Relaxed structures from a DFT study of interstitial H in amorphous In-Ga-Zn oxide (In:Ga:Zn = 1:2:1)

They can include metastable forms and reference structures, such as a clean host or a free molecule. Learned potentials proposed many of the starting structures, and made any amorphous part.

A periodic cell (Ga36HIn18O99Zn18, charge +1), relaxed in HSE06:
172
Lattice="12.9681 0 0 0 12.9681 0 0 0 12.9681" pbc="T T T"
In 8.538 12.797 0.048
O 0.001 1.493 0.133
Ga 11.415 8.403 0.132
Ga 5.767 10.743 0.111
Ga 1.191 6.326 0.247
O 2.658 7.579 0.258
O 11.625 10.267 0.377
O 12.711 5.029 0.45
O 5.174 5.136 0.517
Zn 2.671 3.559 0.651
O 6.826 9.292 0.7
Ga 8.62 9.775 0.682
O 9.688 8.244 0.79
O 12.955 7.744 0.902
In 11.125 1.421 1.033
O 7.131 11.822 1.089
O 4.618 11.904 1.105
Ga 1.511 1.135 1.244
O 3.388 1.821 1.158
O 7.675 3.6 1.185
Ga 9.162 6.493 1.188
O 2.26 5.253 1.333
Zn 3.803 6.424 1.36
O 1.788 10.23 1.388
O 9.132 1.105 1.605
Ga 6.535 4.965 1.742
O 7.427 6.545 1.702
Ga 12.892 4.149 2.042
Ga 0.795 8.913 2.099
Ga 11.258 10.987 2.09
O 1.128 2.737 2.22
O 11.298 3.171 2.187
Zn 6.337 8.102 2.19
O 9.424 10.629 2.207
Ga 6.014 12.587 2.345
O 11.674 12.722 2.301
Ga 7.962 2.22 2.421
O 10.357 5.904 2.39
O 6.322 1.448 2.467
In 2.976 11.555 2.513
O 1.364 12.842 2.592
Zn 4.424 1.894 2.793
O 4.595 7.481 2.757
O 12.24 9.692 3.005
O 1.691 7.919 3.347
O 6.257 4.672 3.514
O 4.366 12.966 3.466
O 0.425 4.794 3.744
Ga 12.896 0.177 3.794
O 3.665 3.343 3.771
O 7.314 8.657 3.799
O 8.813 2.972 3.884
Ga 10.69 2.955 3.903
Ga 3.442 8.372 3.861
O 3.629 10.211 3.924
O 6.789 11.772 3.857
In 8.325 10.461 3.988
Ga 10.585 6.118 4.128
In 1.693 3.118 4.229
Zn 0.659 6.637 4.306
O 11.627 1.529 4.504
Ga 4.861 4.304 4.696
O 11.777 7.389 4.725
Ga 11.661 9.296 4.708
O 1.309 1.178 4.83
O 10.994 4.464 4.971
O 12.292 11.872 4.992
In 7.735 4.248 5.138
O 9.903 9.663 5.148
O 9.077 6.432 5.18
Ga 7.542 7.539 5.181
In 5.339 12.389 5.176
O 6.007 3.143 5.595
O 3.38 8.227 5.725
O 6.74 6.047 5.887
Zn 3.185 10.16 5.915
Zn 11.218 0.388 6.016
H 9.365 11.841 6.027
O 4.071 5.257 6.076
Ga 2.135 0.35 6.179
O 1.848 11.481 6.185
O 1.531 3.661 6.288
In 12.607 4.498 6.346
O 0.806 6.393 6.287
O 12.651 9.438 6.254
O 8.529 11.46 6.314
O 3.91 0.37 6.564
O 7.595 8.679 6.647
O 5.024 10.768 6.648
O 6.299 0.436 6.744
O 9.515 1.176 6.705
Zn 2.731 6.694 6.662
Ga 0.073 11.206 6.697
Ga 9.152 9.634 6.939
O 8.834 4.095 6.96
Ga 5.466 5.798 7.201
In 12.362 7.622 7.214
In 9.388 6.179 7.269
In 5.521 2.394 7.418
O 11.879 2.76 7.426
Zn 5.866 9.175 7.436
Ga 10.021 2.727 7.452
O 11.633 12.139 7.464
O 10.232 8.123 7.638
O 11.424 5.666 7.685
In 8.078 0.157 7.815
O 1.188 0.668 7.756
Ga 2.458 3.948 7.842
Ga 5.02 12.252 7.832
O 5.26 7.381 8.057
O 6.011 4.414 8.215
O 3.712 2.691 8.36
O 2.696 5.701 8.413
Ga 0.159 1.963 8.63
O 0.919 10.944 8.648
O 9.163 10.306 8.694
O 7.024 1.937 8.88
Zn 10.608 11.714 8.94
O 6.554 12.133 8.992
Ga 1.959 12.414 9
O 1.209 3.406 9.146
O 3.741 11.881 9.107
In 7.718 3.953 9.216
O 12.712 8.224 9.188
O 9.714 3.055 9.285
O 8.934 5.756 9.299
Zn 10.723 4.772 9.382
O 5.915 9.484 9.494
O 9.296 0.005 9.583
In 10.328 8.631 9.757
Ga 5.428 7.742 9.869
Ga 0.269 9.905 9.979
O 12.274 1.486 10.202
Ga 2.94 5.965 10.22
O 1.923 0.745 10.27
In 7.726 10.388 10.279
O 11.385 10.396 10.268
In 3.25 2.459 10.411
Zn 4.721 10.852 10.386
In 6.514 0.68 10.535
Zn 12.736 6.788 10.541
O 3.666 7.648 10.465
In 10.225 1.521 10.694
O 11.958 4.954 10.732
O 8.506 8.478 10.662
O 4.046 4.6 10.798
Zn 0.624 4.01 11.038
O 6.312 6.603 10.969
Zn 8.305 6.623 11.111
O 4.73 1.28 11.286
O 7.107 4.013 11.264
O 1.399 6.026 11.271
O 1.457 9.581 11.336
O 11.315 7.745 11.427
Ga 0.576 0.69 11.536
O 6.387 11.578 11.473
O 12.937 11.899 11.506
Ga 5.592 5.049 11.671
O 7.98 1.438 11.803
O 1.945 2.998 11.909
Ga 2.996 8.71 11.88
Ga 11.179 11.366 11.896
O 4.322 9.966 12.051
O 9.105 10.839 12.167
O 10.531 0.096 12.321
O 10.137 2.947 12.309
Ga 8.312 3.271 12.46
Zn 11.019 4.752 12.476
O 9.222 5.587 12.534
Zn 1.288 11.072 12.704
Zn 3.932 0.432 12.805
O 2.075 12.863 12.845

A periodic cell (Ga36HIn18O99Zn18, charge +1), relaxed in r2SCAN:
172
Lattice="12.9681 0 0 0 12.9681 0 0 0 12.9681" pbc="T T T"
In 8.48 12.809 0.043
Ga 11.432 8.415 0.065
Ga 5.754 10.72 0.104
Ga 1.175 6.272 0.233
O 12.917 1.477 0.253
O 2.624 7.57 0.266
O 11.709 10.293 0.29
O 12.701 4.96 0.467
O 5.236 5.228 0.519
Zn 2.512 3.478 0.657
O 6.812 9.249 0.665
Ga 8.592 9.784 0.728
O 12.954 7.71 0.827
O 9.721 8.276 0.763
In 11.049 1.402 1.073
O 7.124 11.765 1.097
O 4.596 11.897 1.069
O 3.301 1.782 1.159
O 7.689 3.644 1.197
Ga 9.232 6.519 1.22
O 2.301 5.218 1.273
Zn 3.817 6.425 1.348
O 1.794 10.209 1.322
Ga 1.431 1.073 1.375
O 9.061 1.087 1.634
Ga 6.577 5.036 1.759
O 7.521 6.593 1.83
Ga 0.823 8.861 2.032
Ga 11.27 10.925 2.043
Ga 12.786 4.139 2.107
O 1.098 2.752 2.247
Zn 6.378 8.151 2.249
O 9.43 10.643 2.212
O 11.258 3.098 2.304
Ga 5.989 12.591 2.318
O 11.659 12.664 2.265
O 6.264 1.465 2.35
Ga 7.907 2.244 2.429
O 10.486 5.918 2.373
In 2.951 11.533 2.491
Zn 4.401 1.91 2.747
O 4.616 7.504 2.736
O 1.303 12.777 2.706
O 12.255 9.605 2.914
O 1.726 7.891 3.299
O 4.315 0.012 3.411
O 6.239 4.708 3.516
O 3.648 3.304 3.791
O 0.402 4.806 3.774
O 7.307 8.801 3.838
O 6.774 11.84 3.846
Ga 12.735 0.078 3.858
O 8.748 2.964 3.904
Ga 3.462 8.376 3.856
O 3.626 10.228 3.942
Ga 10.613 2.815 4.008
Ga 10.649 6.109 4.137
In 8.41 10.626 4.113
In 1.667 3.094 4.247
Zn 0.686 6.661 4.314
O 11.32 1.229 4.536
Ga 4.857 4.285 4.688
Ga 11.739 9.457 4.7
O 11.826 7.394 4.775
O 1.076 1.177 4.885
O 12.142 11.585 4.906
O 10.97 4.392 4.98
In 7.759 4.33 5.139
O 9.085 6.411 5.124
O 9.931 9.482 5.086
In 5.251 12.343 5.131
Ga 7.608 7.626 5.161
O 6.042 3.16 5.578
O 3.356 8.238 5.721
O 6.784 6.135 5.925
Zn 3.124 10.162 5.926
Zn 10.618 12.86 5.861
O 4.073 5.249 6.072
Ga 2.074 0.384 6.155
O 1.788 11.501 6.201
O 8.825 11.542 6.182
O 1.54 3.601 6.3
In 12.613 4.505 6.327
O 0.855 6.346 6.282
O 12.738 9.427 6.278
O 3.857 0.358 6.496
O 4.99 10.734 6.634
O 6.267 0.379 6.728
O 9.41 1.266 6.68
Zn 2.752 6.708 6.678
O 7.661 8.711 6.685
Ga 0.031 11.211 6.721
Ga 9.209 9.768 6.869
O 8.815 4.144 7.004
In 12.33 7.587 7.116
Ga 5.474 5.819 7.191
In 9.327 6.26 7.268
In 5.562 2.381 7.389
Zn 5.893 9.167 7.403
O 11.626 12.183 7.431
Ga 10.022 2.744 7.452
O 11.878 2.839 7.471
O 10.258 8.183 7.641
In 8.12 0.036 7.713
O 11.387 5.685 7.653
O 1.211 0.704 7.785
Ga 2.519 3.952 7.805
Ga 5.059 12.229 7.802
O 5.213 7.409 8.033
O 5.982 4.436 8.229
O 3.742 2.663 8.326
O 2.749 5.696 8.411
Ga 0.159 2.013 8.596
O 9.162 10.347 8.692
O 0.848 11.03 8.754
O 7.027 1.936 8.866
Zn 10.624 11.714 8.912
O 6.609 12.092 8.974
Ga 2.015 12.444 8.972
O 1.287 3.408 9.148
O 12.875 8.095 9.106
O 3.774 11.879 9.072
In 7.722 3.967 9.192
O 9.718 3.077 9.302
Zn 10.702 4.807 9.342
O 8.927 5.811 9.321
O 5.862 9.497 9.478
O 9.342 0.016 9.574
In 10.253 8.651 9.731
Ga 5.381 7.754 9.851
Ga 0.319 9.705 9.882
Ga 2.924 5.946 10.226
In 7.675 10.411 10.239
O 2.015 0.685 10.317
O 12.35 1.639 10.253
O 11.455 10.387 10.255
In 3.273 2.466 10.378
Zn 4.69 10.859 10.393
In 6.514 0.693 10.5
Zn 12.715 6.729 10.488
O 3.615 7.648 10.47
H 12.956 11.974 10.507
In 10.254 1.542 10.696
O 11.917 4.941 10.726
O 8.446 8.499 10.674
O 3.992 4.561 10.871
O 6.278 6.603 10.932
Zn 0.578 3.985 10.97
Zn 8.276 6.634 11.126
O 4.73 1.289 11.315
O 7.108 4.035 11.26
O 1.372 5.957 11.266
O 11.335 7.779 11.342
O 1.436 9.635 11.333
O 6.358 11.596 11.475
O 12.848 12.14 11.455
Ga 0.726 1.016 11.613
Ga 5.586 5.053 11.672
O 7.966 1.46 11.796
O 1.799 2.823 11.872
Ga 2.967 8.713 11.902
Ga 11.024 11.337 11.867
O 4.3 9.96 12.043
O 9.101 10.826 12.167
O 10.489 0.095 12.325
O 10.133 2.946 12.354
Ga 8.297 3.278 12.464
Zn 11.005 4.748 12.483
O 9.229 5.624 12.548
Zn 1.247 11.098 12.667
Zn 3.884 0.416 12.794
O 2.003 12.857 12.897

A periodic cell (Ga36HIn18O99Zn18, charge +1), relaxed in HSE06:
172
Lattice="12.9681 0 0 0 12.9681 0 0 0 12.9681" pbc="T T T"
In 8.495 12.823 0.038
Ga 11.42 8.446 0.107
Ga 5.76 10.725 0.105
O 12.933 1.491 0.225
Ga 1.167 6.295 0.243
O 2.623 7.57 0.262
O 11.687 10.322 0.354
O 12.691 4.999 0.465
O 5.226 5.218 0.501
Zn 2.546 3.498 0.611
O 6.813 9.285 0.728
O 9.711 8.312 0.804
Ga 8.59 9.829 0.783
O 12.946 7.74 0.859
In 11.07 1.413 1.046
O 3.331 1.808 1.141
O 7.128 11.798 1.077
O 4.603 11.904 1.071
O 7.68 3.635 1.165
Ga 9.19 6.555 1.211
Ga 1.467 1.099 1.326
O 2.287 5.218 1.265
Zn 3.811 6.422 1.341
O 1.784 10.232 1.359
O 9.079 1.125 1.597
Ga 6.567 5.021 1.74
O 7.479 6.593 1.821
Ga 12.834 4.132 2.071
Ga 0.8 8.896 2.064
Ga 11.248 10.97 2.111
O 1.111 2.739 2.243
O 11.261 3.144 2.223
Zn 6.358 8.155 2.286
O 9.417 10.658 2.292
Ga 5.999 12.597 2.315
O 11.66 12.71 2.279
O 6.282 1.464 2.369
Ga 7.913 2.256 2.414
O 10.396 5.93 2.388
In 2.974 11.542 2.504
O 1.333 12.794 2.637
O 4.589 7.497 2.745
Zn 4.406 1.91 2.756
O 12.234 9.64 2.972
O 1.69 7.898 3.314
O 4.336 0.007 3.425
O 6.237 4.62 3.478
O 0.415 4.786 3.748
Ga 12.824 0.16 3.809
O 3.653 3.311 3.796
O 6.769 11.835 3.831
Ga 10.638 2.894 3.932
O 8.77 2.978 3.883
Ga 3.43 8.367 3.855
O 7.278 8.786 3.902
O 3.597 10.212 3.934
Ga 10.579 6.081 4.139
In 1.681 3.107 4.244
In 8.368 10.607 4.181
Zn 0.672 6.626 4.305
O 11.497 1.416 4.51
Ga 4.864 4.287 4.692
O 11.788 7.331 4.748
Ga 11.655 9.241 4.683
O 1.221 1.164 4.84
O 12.205 11.775 4.921
O 10.979 4.417 4.966
In 7.741 4.296 5.139
O 9.907 9.487 5.139
In 5.305 12.379 5.143
O 9.048 6.385 5.178
Ga 7.557 7.568 5.182
O 6.032 3.149 5.588
O 3.346 8.222 5.713
O 6.646 6.077 5.782
Zn 10.92 0.15 5.906
Zn 3.168 10.157 5.926
O 4.031 5.195 6.096
Ga 2.099 0.34 6.161
O 12.686 9.404 6.219
O 1.504 3.623 6.29
In 12.588 4.501 6.337
O 0.821 6.36 6.282
O 8.512 11.346 6.254
O 1.801 11.462 6.253
O 3.876 0.299 6.509
O 5.032 10.725 6.624
Ga 0.006 11.193 6.606
O 6.273 0.407 6.749
O 9.448 1.206 6.665
Zn 2.733 6.703 6.677
O 7.689 8.506 6.79
Ga 9.154 9.695 6.922
O 8.819 4.136 6.982
Ga 5.454 5.806 7.167
In 12.36 7.598 7.183
In 9.352 6.27 7.295
In 5.58 2.398 7.409
Ga 9.99 2.724 7.441
Zn 5.915 9.149 7.401
O 11.633 12.126 7.433
O 11.854 2.812 7.456
O 11.394 5.685 7.66
O 10.296 8.175 7.703
In 8.131 12.925 7.666
O 1.208 0.697 7.761
Ga 2.515 3.963 7.779
Ga 5.056 12.215 7.798
O 5.198 7.388 8.016
O 6.015 4.451 8.205
O 3.746 2.686 8.307
O 2.721 5.699 8.415
Ga 0.168 2.008 8.58
O 9.164 10.324 8.734
O 0.842 11.036 8.819
O 7.018 1.959 8.879
Zn 10.635 11.696 8.925
O 6.604 12.093 8.971
Ga 2.008 12.431 8.959
O 1.276 3.414 9.117
O 12.914 8.102 9.139
O 3.771 11.865 9.068
In 7.721 3.967 9.2
O 9.708 3.066 9.28
Zn 10.703 4.782 9.341
O 8.923 5.792 9.311
O 9.356 0.035 9.52
O 5.869 9.473 9.468
Ga 5.369 7.735 9.829
In 10.257 8.673 9.782
Ga 0.33 9.712 9.923
O 12.349 1.631 10.23
Ga 2.915 5.946 10.223
In 7.661 10.387 10.246
O 2.004 0.712 10.27
In 3.276 2.459 10.349
O 11.456 10.398 10.295
Zn 4.696 10.841 10.383
In 6.512 0.681 10.469
Zn 12.706 6.739 10.528
O 3.616 7.642 10.47
H 0.008 11.944 10.536
In 10.265 1.536 10.662
O 11.911 4.951 10.727
O 8.453 8.506 10.702
Zn 0.587 4 10.943
O 3.992 4.562 10.851
O 6.268 6.595 10.914
Zn 8.263 6.633 11.116
O 4.732 1.281 11.272
O 7.11 4.041 11.256
O 1.374 5.962 11.273
O 11.356 7.826 11.376
O 1.443 9.633 11.372
O 6.366 11.57 11.462
O 12.859 12.138 11.476
Ga 0.735 1.016 11.586
Ga 5.58 5.049 11.658
O 7.935 1.432 11.785
O 1.814 2.834 11.841
Ga 2.977 8.71 11.905
Ga 11.036 11.346 11.907
O 4.308 9.956 12.046
O 9.115 10.845 12.216
O 10.493 0.115 12.303
O 10.104 2.951 12.296
Ga 8.27 3.225 12.443
Zn 10.983 4.753 12.486
O 9.241 5.683 12.547
Zn 1.278 11.117 12.688
Zn 3.912 0.436 12.787
O 2.027 12.889 12.85

A periodic cell (Ga36HIn18O99Zn18, charge -1), relaxed in r2SCAN:
172
Lattice="12.9681 0 0 0 12.9681 0 0 0 12.9681" pbc="T T T"
In 8.542 12.855 0.028
Ga 11.434 8.437 0.13
Ga 5.798 10.819 0.128
O 0.117 1.638 0.182
Ga 1.185 6.35 0.225
O 2.638 7.639 0.24
O 12.773 4.966 0.433
O 11.593 10.281 0.404
O 2.178 12.755 0.442
O 5.15 5.132 0.529
Zn 2.727 3.705 0.586
O 6.835 9.332 0.627
O 9.685 8.23 0.721
Ga 8.632 9.785 0.654
O 0.007 7.738 0.881
In 11.163 1.455 0.993
O 7.153 11.894 1.107
O 4.664 11.962 1.115
O 3.333 1.98 1.153
O 7.736 3.698 1.196
Ga 9.181 6.487 1.167
O 2.279 5.339 1.354
Zn 3.805 6.53 1.366
Ga 1.475 1.287 1.461
O 1.723 10.284 1.475
O 9.182 1.106 1.623
O 7.427 6.624 1.614
Ga 6.545 5.04 1.742
O 11.846 12.654 2.044
Ga 12.861 4.239 2.149
Ga 0.771 8.906 2.126
Zn 6.413 8.208 2.198
O 9.323 10.61 2.2
Ga 11.15 10.967 2.239
O 6.343 1.547 2.325
O 11.361 3.087 2.289
O 10.394 5.855 2.301
Ga 6.005 12.682 2.343
Ga 8.013 2.267 2.383
In 2.876 11.757 2.434
O 1.133 2.89 2.54
O 4.61 7.685 2.639
Zn 4.513 2.058 2.702
O 12.167 9.518 2.947
O 1.333 0.211 3.022
O 4.299 0.181 3.392
O 1.787 8.117 3.439
O 6.32 4.839 3.537
O 12.829 5.353 3.614
O 3.716 3.419 3.765
Ga 12.566 12.806 3.836
O 8.844 2.913 3.886
Ga 3.582 8.56 3.87
O 7.185 8.805 3.853
O 6.687 11.884 3.89
Ga 10.723 2.738 3.986
Ga 10.93 5.98 4.021
O 3.664 10.449 4.008
In 8.318 10.658 4.098
O 11.102 11.413 4.267
Zn 0.707 6.885 4.375
In 1.969 2.501 4.453
O 11.496 1.196 4.596
Ga 4.945 4.336 4.694
Ga 11.354 9.434 4.656
O 11.772 7.507 4.861
O 10.986 4.253 5.039
O 9.23 6.299 4.966
O 9.539 9.178 5.036
In 4.977 12.078 5.043
In 7.914 4.386 5.071
Ga 7.946 7.729 5.101
O 0.588 12.204 5.4
O 6.156 3.234 5.58
H 1.208 9.435 5.62
O 3.671 8.183 5.675
Zn 10.512 12.756 5.808
Ga 1.891 0.451 5.989
O 4.239 5.324 6.082
O 7.112 6.167 6.122
O 1.569 3.796 6.198
Zn 3.291 10.096 6.186
O 8.752 11.484 6.194
In 12.634 4.59 6.312
O 0.875 6.532 6.31
O 11.849 9.732 6.442
O 3.32 12.304 6.435
O 1.432 9.77 6.499
O 9.344 1.232 6.611
Zn 2.83 6.722 6.611
O 5.839 0.416 6.693
O 7.701 8.643 6.744
O 5.155 10.587 6.733
Ga 9.215 9.723 6.919
Ga 0.02 11.167 6.883
O 8.844 4.097 6.999
In 12.269 7.744 7.101
Ga 5.643 5.849 7.198
In 9.256 6.238 7.224
In 5.58 2.493 7.39
Ga 10.044 2.7 7.372
O 11.895 2.832 7.412
O 11.608 12.323 7.398
Zn 5.993 9.04 7.462
In 7.974 0.058 7.619
O 11.408 5.731 7.616
O 10.162 8.097 7.705
O 1.296 0.765 7.793
Ga 2.454 3.951 7.807
Ga 4.984 12.117 7.809
O 5.277 7.353 8.148
O 3.703 2.639 8.282
O 6.007 4.443 8.287
O 2.706 5.702 8.386
Ga 0.103 1.986 8.565
O 9.213 10.355 8.708
O 0.897 11.131 8.676
O 7.048 1.915 8.804
Zn 10.595 11.802 8.871
O 6.576 12.109 8.926
Ga 2.028 12.547 9.05
O 1.234 3.378 9.132
O 12.746 8.309 9.127
O 9.774 3.063 9.244
In 7.782 3.941 9.175
O 3.777 11.946 9.181
Zn 10.758 4.815 9.274
O 8.944 5.763 9.324
O 9.217 0.021 9.521
O 5.94 9.509 9.561
In 10.35 8.691 9.75
Ga 5.453 7.779 9.944
Ga 0.292 9.951 9.95
O 12.254 1.527 10.179
Ga 2.963 6.009 10.182
In 7.767 10.45 10.272
O 11.438 10.497 10.264
In 3.283 2.505 10.39
Zn 4.758 10.886 10.429
O 2.001 0.702 10.499
In 6.558 0.71 10.493
Zn 12.759 6.846 10.452
O 3.663 7.702 10.47
In 10.132 1.533 10.658
O 11.971 5.012 10.669
O 8.533 8.517 10.699
O 4.074 4.641 10.778
Zn 0.64 4.083 10.987
Zn 8.336 6.648 11.07
O 6.333 6.655 11.062
O 7.118 4.028 11.242
O 1.408 6.077 11.234
O 4.753 1.314 11.315
O 1.474 9.706 11.329
O 11.369 7.787 11.406
Ga 0.462 0.837 11.52
O 6.407 11.656 11.466
O 12.96 12.028 11.636
Ga 5.618 5.067 11.676
O 8.043 1.521 11.759
O 1.977 3.112 11.87
Ga 2.99 8.784 11.878
Ga 11.195 11.398 11.934
O 4.323 10.027 12.084
O 9.122 10.891 12.149
O 10.557 0.157 12.283
O 10.218 2.978 12.327
Zn 11.097 4.783 12.448
Ga 8.42 3.488 12.456
O 9.221 5.523 12.496
Zn 3.881 0.506 12.831
Zn 1.223 11.136 12.8

A periodic cell (Ga36HIn18O99Zn18, charge -1), relaxed in HSE06:
172
Lattice="12.9681 0 0 0 12.9681 0 0 0 12.9681" pbc="T T T"
In 8.543 12.868 0.02
Ga 11.427 8.449 0.131
Ga 5.8 10.817 0.113
O 0.12 1.622 0.189
Ga 1.185 6.355 0.225
O 2.641 7.638 0.211
O 12.774 4.968 0.436
O 11.571 10.288 0.414
O 5.175 5.151 0.523
O 2.19 12.748 0.453
Zn 2.704 3.697 0.581
O 6.838 9.349 0.642
O 9.682 8.241 0.728
Ga 8.632 9.802 0.671
O 0.007 7.749 0.864
In 11.17 1.435 1
O 7.156 11.909 1.083
O 4.674 11.951 1.111
O 3.329 1.98 1.157
O 7.724 3.687 1.191
Ga 9.179 6.501 1.169
O 2.285 5.344 1.336
Zn 3.811 6.538 1.338
Ga 1.478 1.271 1.47
O 1.713 10.286 1.485
O 9.183 1.12 1.603
O 7.431 6.623 1.625
Ga 6.555 5.042 1.746
Ga 12.862 4.228 2.143
Ga 0.756 8.91 2.124
O 11.83 12.653 2.06
Zn 6.41 8.207 2.205
O 9.314 10.613 2.225
O 6.354 1.534 2.348
O 11.371 3.066 2.287
O 10.37 5.846 2.307
Ga 11.141 10.967 2.258
Ga 6.015 12.67 2.334
Ga 8.016 2.267 2.382
In 2.88 11.748 2.432
O 1.139 2.885 2.541
O 4.601 7.693 2.627
Zn 4.513 2.043 2.704
O 12.145 9.5 2.937
O 1.329 0.187 3.016
O 4.306 0.165 3.377
O 1.773 8.096 3.414
O 6.328 4.825 3.538
O 12.827 5.35 3.59
O 3.731 3.401 3.787
Ga 3.555 8.555 3.847
Ga 12.57 12.801 3.847
O 8.849 2.92 3.882
O 7.22 8.784 3.852
O 6.686 11.862 3.879
Ga 10.727 2.733 3.982
Ga 10.932 5.965 4.013
O 3.662 10.444 3.994
In 8.308 10.636 4.113
O 11.128 11.402 4.273
Zn 0.689 6.88 4.371
In 1.968 2.525 4.457
O 11.488 1.188 4.592
Ga 4.954 4.337 4.698
Ga 11.364 9.418 4.656
O 11.753 7.482 4.853
O 11.011 4.245 5.03
O 9.234 6.288 4.981
In 5.001 12.119 5.038
In 7.915 4.377 5.079
Ga 7.956 7.714 5.11
O 9.552 9.195 5.069
O 0.598 12.217 5.415
O 6.158 3.25 5.601
O 3.642 8.179 5.645
H 1.233 9.334 5.838
Zn 10.507 12.745 5.806
Ga 1.891 0.469 5.987
O 4.255 5.338 6.074
O 7.128 6.16 6.128
Zn 3.33 10.114 6.125
O 1.56 3.811 6.208
O 8.722 11.48 6.2
In 12.625 4.583 6.323
O 0.862 6.54 6.312
O 11.977 9.674 6.391
O 3.355 12.362 6.41
O 9.339 1.22 6.624
Zn 2.829 6.72 6.611
O 1.519 9.829 6.609
O 5.852 0.441 6.691
O 7.679 8.642 6.732
O 5.168 10.62 6.715
Ga 9.167 9.727 6.931
Ga 0.048 11.159 6.885
O 8.859 4.092 6.989
In 12.245 7.717 7.108
Ga 5.653 5.851 7.193
In 9.265 6.226 7.221
In 5.582 2.506 7.402
Ga 10.036 2.687 7.379
O 11.885 2.83 7.423
O 11.587 12.251 7.375
Zn 5.978 9.056 7.456
In 7.963 0.06 7.622
O 11.402 5.724 7.614
O 10.153 8.103 7.706
O 1.296 0.774 7.795
Ga 2.445 3.951 7.817
Ga 4.967 12.145 7.789
O 5.273 7.356 8.132
O 3.709 2.659 8.299
O 6.022 4.451 8.283
O 2.705 5.697 8.391
Ga 0.101 1.987 8.57
O 9.193 10.353 8.718
O 0.86 11.174 8.715
O 7.035 1.929 8.812
Zn 10.589 11.798 8.878
O 6.553 12.136 8.92
O 1.219 3.383 9.125
O 12.722 8.318 9.127
Ga 2.022 12.558 9.058
O 9.762 3.059 9.244
In 7.78 3.939 9.177
O 3.765 11.949 9.162
Zn 10.749 4.806 9.277
O 8.938 5.754 9.307
O 9.225 0.04 9.501
O 5.953 9.502 9.55
In 10.357 8.704 9.747
Ga 5.448 7.776 9.924
Ga 0.281 9.956 9.953
O 12.244 1.52 10.176
Ga 2.966 6.008 10.184
In 7.768 10.427 10.289
O 11.428 10.504 10.276
In 3.288 2.501 10.399
Zn 4.772 10.89 10.4
O 1.989 0.716 10.499
In 6.553 0.708 10.486
Zn 12.752 6.86 10.466
O 3.665 7.7 10.46
In 10.121 1.535 10.657
O 11.963 5.023 10.668
O 8.551 8.516 10.695
O 4.079 4.647 10.782
Zn 0.645 4.102 10.969
O 6.33 6.656 11.039
Zn 8.333 6.646 11.056
O 7.128 4.039 11.241
O 1.407 6.082 11.227
O 4.749 1.3 11.303
O 1.474 9.707 11.319
O 11.364 7.81 11.407
O 6.417 11.641 11.449
Ga 0.448 0.834 11.518
O 8.033 1.508 11.744
Ga 5.624 5.075 11.672
O 12.952 12.029 11.655
O 1.979 3.121 11.853
Ga 2.993 8.789 11.86
Ga 11.191 11.402 11.947
O 4.325 10.032 12.06
O 9.117 10.899 12.162
O 10.552 0.164 12.279
O 10.202 2.979 12.31
Zn 11.096 4.777 12.447
Ga 8.421 3.504 12.458
O 9.218 5.531 12.504
Zn 3.889 0.509 12.845
Zn 1.234 11.136 12.8
